Relaxed surfaces of La3Pd4Sb4 (Immm)

Miller indices refer to the conventional cell with roughly a = 4.4 Å, b = 4.7 Å, c = 26.7 Å. A slab's termination, or an adsorbate's site, needn't be the most stable one. Unless it was free, the lattice is the bulk crystal's, which may come from another functional.

A (107) slab (12 La, 16 Pd and 16 Sb atoms), relaxed in r2SCAN with the first 22 atoms held:
44
Lattice="4.6277 0 0 -2.3139 20.3689 0 0 0 25.5918" pbc="T T F"
Pd 0 1.038 10.697
Pd 2.314 7.004 10.868
Sb 0 12.947 11.01
Sb 2.314 18.718 10.954
La 0 4.312 11.12
La 2.314 10.335 11.357
La 0 16.359 11.594
Sb 0 7.724 11.704
Sb 2.314 1.953 11.761
Pd 2.314 13.667 11.847
Pd 0 19.633 12.017
Pd 2.314 18.062 13.574
Pd 2.314 3.66 13.745
Sb 2.314 15.373 13.831
Sb 0 9.602 13.887
La 0 0.967 13.997
La 2.314 6.991 14.235
La 0 13.015 14.472
Sb 0 4.38 14.582
Sb 0 18.978 14.638
Pd 2.314 10.322 14.724
Pd 0 16.288 14.895
Sb 0 1.599 8.062
Sb 0 16.18 8.109
Pd 0 4.27 8.358
Sb 0 11.335 8.41
La 0 7.864 8.526
Sb 2.314 5.54 8.595
Pd 2.314 10.174 8.593
La 2.314 13.868 8.656
La 0 19.685 8.787
Pd 2.314 16.992 9.045
Pd 2.314 2.654 9.052
Pd 2.314 0.335 16.546
Pd 2.314 14.672 16.54
La 2.314 18.011 16.804
La 2.314 3.458 16.935
Pd 2.314 7.152 16.998
Sb 2.314 11.787 16.997
La 0 9.462 17.066
Sb 0 5.992 17.182
Pd 0 13.057 17.234
Sb 0 1.147 17.482
Sb 0 15.727 17.53

A (001) slab (6 La, 8 Pd and 8 Sb atoms), relaxed in r2SCAN with the first 8 atoms held:
22
Lattice="4.6277 0 0 0 8.8236 0 0 0 28.9238" pbc="T T F"
Sb 0 2.206 12.981
Sb 0 6.618 12.981
Pd 2.314 2.206 14.384
Pd 2.314 6.618 14.384
Pd 0 0 14.54
Pd 0 4.412 14.54
Sb 2.314 0 15.943
Sb 2.314 4.412 15.943
La 0 8.816 8.339
Sb 2.314 2.156 9.103
Sb 2.314 6.634 9.122
Pd 0 2.151 10.389
Pd 0 6.663 10.389
La 2.314 4.39 11.711
La 2.314 0.003 11.866
La 0 2.203 17.058
La 0 6.639 17.213
Pd 2.314 0.055 18.535
Pd 2.314 4.367 18.535
Sb 0 0.05 19.821
Sb 0 4.396 19.802
La 2.314 2.214 20.585

A (105) slab (12 La, 16 Pd and 16 Sb atoms), relaxed in r2SCAN with the first 16 atoms held:
44
Lattice="4.6277 0 0 -2.3139 17.2658 0 0 0 29.0961" pbc="T T F"
Pd 2.314 2.627 12.064
La 0 0.014 12.762
Sb 0 3.476 12.769
Pd 2.314 13.981 12.89
Sb 2.314 11.372 13.591
Sb 0 15.061 13.787
Pd 0 12.452 14.488
Sb 0 5.691 14.609
La 0 9.154 14.616
Pd 2.314 6.541 15.314
La 2.314 3.175 15.386
Pd 0 17.074 15.458
Sb 0 0.658 16.163
La 2.314 14.461 16.156
Pd 2.314 11.163 16.284
Sb 2.314 8.554 16.985
Sb 0 11.178 7.784
La 0 14.431 8.13
Pd 2.314 12.266 8.619
La 2.314 9.039 8.743
Sb 0 6.513 8.851
Pd 2.314 5.416 9.314
La 0 3.156 9.619
Pd 2.314 16.875 9.778
Sb 2.314 0.875 9.96
Sb 2.314 14.282 10.285
Pd 0 15.487 11.036
Sb 0 8.391 11.211
La 0 11.973 11.206
Pd 2.314 9.399 11.872
La 2.314 6.039 12.04
Sb 0 12.173 17.142
Pd 0 9.588 17.877
La 0 6.154 17.988
Sb 0 2.618 18.344
Pd 2.314 3.816 18.363
La 2.314 0.147 18.637
Pd 0 14.217 18.733
La 2.314 11.641 19.416
Sb 2.314 15.171 19.535
Pd 2.314 8.25 19.737
Sb 2.314 5.582 20.377
Sb 0 9.422 20.539
Pd 0 6.784 20.744

A (103) slab (9 La, 12 Pd and 12 Sb atoms), relaxed in r2SCAN with the first 13 atoms held:
33
Lattice="4.6277 0 0 -2.3139 14.841 0 0 0 27.7718" pbc="T T F"
La 0 14.584 11.769
La 0 5.262 12.054
Sb 0 11.212 12.553
Pd 0 2.08 12.933
Pd 2.314 12.2 13.046
Sb 2.314 3.336 13.559
La 2.314 8.939 13.886
Sb 2.314 14.542 14.213
Pd 2.314 5.679 14.726
Pd 2.314 0.957 14.838
Sb 0 6.667 15.218
La 0 12.616 15.718
La 0 3.295 16.003
La 2.314 1.442 8.182
Sb 0 13.041 8.616
Pd 2.314 14.265 9.155
Pd 0 4.153 9.27
Sb 2.314 5.448 9.431
La 2.314 11.109 10.051
Sb 0 1.761 10.333
Pd 2.314 3.035 10.764
Sb 0 8.734 10.905
Pd 2.314 7.573 11.077
Pd 2.314 10.305 16.695
Sb 0 9.144 16.866
Pd 0 0.002 17.008
Sb 2.314 1.277 17.439
La 2.314 6.77 17.72
Sb 2.314 12.43 18.341
Pd 0 13.725 18.502
Pd 2.314 3.613 18.617
Sb 0 4.838 19.156
La 0 1.596 19.59
